Relaxed surfaces of VAl2Ga (I-4m2)

Miller indices refer to the conventional cell with roughly a = 3.7 Å, c = 8.2 Å. A slab's termination, or an adsorbate's site, needn't be the most stable one. Unless it was free, the lattice is the bulk crystal's, which may come from another functional.

A (112) slab (8 Al, 4 Ga and 4 V atoms), relaxed in RPBE:
16
Lattice="4.9807 0 0 0 5.3413 0 0 0 21.3229" pbc="T T F"
Al 1.441 0.007 7.064
Al 3.929 1.372 7.232
Ga 3.944 3.943 7.173
V 1.363 2.663 7.421
V 4.974 0.006 9.484
Ga 2.46 1.33 9.515
Al 2.467 4.023 9.484
Al 4.918 2.678 9.58
Al 3.611 0.008 11.743
Al 1.082 1.352 11.839
V 3.555 2.677 11.838
Ga 1.088 4.001 11.808
V 2.186 5.334 13.902
Ga 4.585 1.273 14.15
Al 4.6 4.043 14.091
Al 2.108 2.678 14.258

A (112) slab with H added as an adsorbate (8 Al, 4 Ga, 1 H and 4 V atoms), relaxed in RPBE with the first 8 atoms held:
17
Lattice="4.9807 0 0 0 5.3413 0 0 0 21.3229" pbc="T T F"
Al 1.441 0.007 5.814
Ga 3.944 3.943 5.923
Al 3.929 1.372 5.982
V 1.363 2.663 6.171
V 4.974 0.006 8.234
Al 2.467 4.023 8.234
Ga 2.46 1.33 8.265
Al 4.918 2.678 8.33
Al 3.596 0.01 10.496
Ga 1.097 3.999 10.521
Al 1.058 1.342 10.571
V 3.548 2.68 10.621
V 2.207 5.257 12.667
Al 4.645 4.044 12.777
Ga 4.588 1.287 12.943
Al 2.06 2.618 12.985
H 2.941 4.129 13.877

A (112) slab with H added as an adsorbate (8 Al, 4 Ga, 1 H and 4 V atoms), relaxed in RPBE with the first 8 atoms held:
17
Lattice="4.9807 0 0 0 5.3413 0 0 0 21.3229" pbc="T T F"
Al 1.441 0.007 5.814
Ga 3.944 3.943 5.923
Al 3.929 1.372 5.982
V 1.363 2.663 6.171
V 4.974 0.006 8.234
Al 2.467 4.023 8.234
Ga 2.46 1.33 8.265
Al 4.918 2.678 8.33
Al 1.108 1.362 10.546
Al 3.6 5.338 10.489
V 3.55 2.666 10.628
Ga 1.064 4.01 10.575
V 2.216 0.083 12.667
Ga 4.665 1.297 12.753
Al 4.608 4.062 12.919
Al 2.09 2.731 13.032
H 2.436 1.238 14.036

A (112) slab (14 Al, 7 Ga and 7 V atoms), relaxed in r2SCAN+rVV10:
28
Lattice="4.8889 0 0 0 5.2453 0 0 0 27.8399" pbc="T T F"
Al 4.87 2.625 7.075
Ga 2.461 1.253 7.182
Al 2.444 3.965 7.197
V 4.821 5.235 7.391
Al 1 1.327 9.437
Al 3.401 0.005 9.502
V 3.461 2.627 9.485
Ga 1.007 3.93 9.453
V 2.061 0.004 11.729
Ga 4.514 1.309 11.693
Al 2.057 2.625 11.686
Al 4.509 3.938 11.697
Al 0.668 0.003 13.92
Al 3.113 1.316 13.92
V 0.668 2.625 13.92
Ga 3.113 3.937 13.92
V 4.164 0.004 16.111
Ga 1.711 1.309 16.147
Al 1.716 3.938 16.143
Al 4.168 2.625 16.154
Al 2.825 0.005 18.338
Al 0.336 1.327 18.403
V 2.765 2.627 18.355
Ga 0.329 3.93 18.386
V 1.404 5.235 20.449
Al 3.781 3.965 20.643
Ga 3.764 1.253 20.658
Al 1.355 2.625 20.765

A (110) slab (24 Al, 12 Ga and 12 V atoms), relaxed in r2SCAN+rVV10:
48
Lattice="5.2453 0 0 0 8.2517 0 0 0 30.2958" pbc="T T F"
Al 1.311 2.063 7.399
Ga 3.934 2.063 7.419
Al 0.011 4.187 8.469
Al 2.612 8.191 8.469
V 5.24 0.119 8.7
V 2.628 4.007 8.7
Ga 3.934 6.189 9.642
Al 1.311 6.189 9.724
Ga 1.311 2.063 9.969
Al 3.934 2.063 9.981
V 2.623 0.001 11.237
V 0 4.125 11.237
Al 2.623 4.161 11.236
Al 0 8.217 11.236
Ga 1.311 6.189 12.463
Al 3.934 6.189 12.461
Al 1.311 2.063 12.554
Ga 3.934 2.063 12.558
Al 0.001 4.137 13.834
V 2.623 4.127 13.849
Al 2.622 8.241 13.834
V 5.245 8.251 13.849
Al 1.311 6.189 15.126
Ga 3.934 6.189 15.118
Ga 1.311 2.063 15.177
Al 3.934 2.063 15.17
V 2.622 0.001 16.447
V 0.001 4.125 16.447
Al 5.244 0.011 16.462
Al 2.624 4.115 16.462
Ga 1.311 6.189 17.738
Al 3.934 6.189 17.741
Al 1.311 2.063 17.835
Ga 3.934 2.063 17.833
Al 2.622 0.035 19.06
Al 0 4.091 19.06
V 2.623 4.127 19.059
V 0 8.251 19.059
Al 1.311 6.189 20.315
Ga 3.934 6.189 20.327
Al 3.934 2.063 20.572
Ga 1.311 2.063 20.653
V 0.006 4.245 21.596
V 2.617 8.133 21.596
Al 5.234 0.061 21.827
Al 2.634 4.065 21.827
Ga 1.311 6.189 22.876
Al 3.934 6.189 22.897

A (111) slab (36 Al, 18 Ga and 18 V atoms), relaxed in r2SCAN+rVV10:
72
Lattice="5.2453 0 0 0 17.317 0 0 0 25.8074" pbc="T T F"
Al 1.325 2.201 7.363
Ga 3.943 2.188 7.36
Al 0.006 8.55 7.781
Al 2.618 17.153 7.766
V 2.627 8.513 8.069
V 0.001 17.28 8.06
Al 1.26 14.933 8.445
Ga 3.987 14.948 8.426
Ga 1.363 6.282 8.469
Al 3.891 6.274 8.494
Al 0.011 3.989 8.945
Al 2.61 12.613 8.971
V 2.635 3.833 9.13
V 0 12.608 9.272
Ga 3.934 10.281 9.521
Al 1.305 10.256 9.575
Ga 1.314 1.514 9.828
Al 3.938 1.516 9.825
V 2.621 16.484 10.443
Al 5.243 16.456 10.449
V 0.002 7.82 10.455
Al 2.623 7.835 10.459
Al 1.3 5.467 11.011
Ga 3.946 5.468 11.026
Ga 1.314 14.144 11
Al 3.919 14.137 10.995
Al 5.239 11.731 11.628
V 2.616 11.819 11.648
Al 2.619 3.129 11.661
V 5.24 3.137 11.654
Ga 1.312 9.453 12.222
Al 3.927 9.451 12.224
Al 1.304 0.769 12.311
Ga 3.935 0.766 12.313
Al 0.002 7.07 12.904
V 2.621 7.07 12.904
Al 2.618 15.728 12.904
V 5.239 15.728 12.904
Al 1.304 13.37 13.497
Ga 3.935 13.373 13.495
Ga 1.312 4.686 13.585
Al 3.927 4.688 13.584
Al 2.619 11.01 14.146
V 2.616 2.32 14.159
Al 5.239 2.409 14.179
V 5.24 11.002 14.154
Al 3.919 0.002 14.813
Al 1.3 8.673 14.797
Ga 3.946 8.671 14.781
Ga 1.314 17.313 14.807
Al 2.623 6.304 15.349
V 0.002 6.319 15.352
V 2.621 14.973 15.365
Al 5.243 15.001 15.358
Ga 1.314 12.625 15.979
Al 3.938 12.623 15.982
Al 1.305 3.883 16.232
Ga 3.934 3.858 16.286
V 0 1.531 16.536
V 2.635 10.307 16.677
Al 2.61 1.526 16.837
Al 0.011 10.151 16.862
Ga 1.363 7.858 17.339
Al 3.891 7.865 17.314
Al 1.26 16.523 17.362
Ga 3.987 16.509 17.382
V 2.627 5.627 17.738
V 0.001 14.177 17.747
Al 0.006 5.589 18.027
Al 2.618 14.303 18.042
Al 1.325 11.938 18.445
Ga 3.943 11.952 18.447

A (101) slab (20 Al, 10 Ga and 10 V atoms), relaxed in r2SCAN+rVV10 with the first 22 atoms held:
40
Lattice="4.8889 0 0 -2.075 6.8635 0 0 0 31.4747" pbc="T T F"
Al 4.519 0.151 11.509
Al 1.038 3.583 11.509
V 2.075 1.154 12.354
V 3.482 4.585 12.354
Ga -0.369 2.156 13.2
Ga 1.038 5.587 13.2
Al 2.075 3.158 14.046
Al -1.407 6.59 14.046
Al 3.113 0.728 14.892
Al -0.369 4.16 14.892
V 0.668 1.73 15.737
V 2.075 5.162 15.737
Ga 3.113 2.733 16.583
Ga -0.369 6.164 16.583
Al 4.15 0.303 17.429
Al 0.668 3.735 17.429
Al 1.706 1.305 18.275
Al 3.113 4.737 18.275
V 4.15 2.307 19.12
V 0.668 5.739 19.12
Ga 1.706 3.309 19.966
Ga -1.776 6.741 19.966
Al 1.488 5.398 7.391
Al 2.534 3.002 8.054
Al -1.012 6.403 8.06
V 3.439 0.571 9.032
V -0.008 4.032 9.069
Ga 0.975 1.611 9.637
Ga 2.449 5.002 9.826
Al 3.457 2.575 10.637
Al -0.046 6.048 10.66
Al 2.759 0.892 20.829
Al -0.684 4.27 20.818
Al 1.717 5.32 21.634
Al 0.354 1.852 21.844
V -0.712 6.287 22.411
V 2.807 2.877 22.464
Ga 3.652 0.458 23.401
Ga 0.269 3.94 23.414
Al 2.616 4.957 24.084
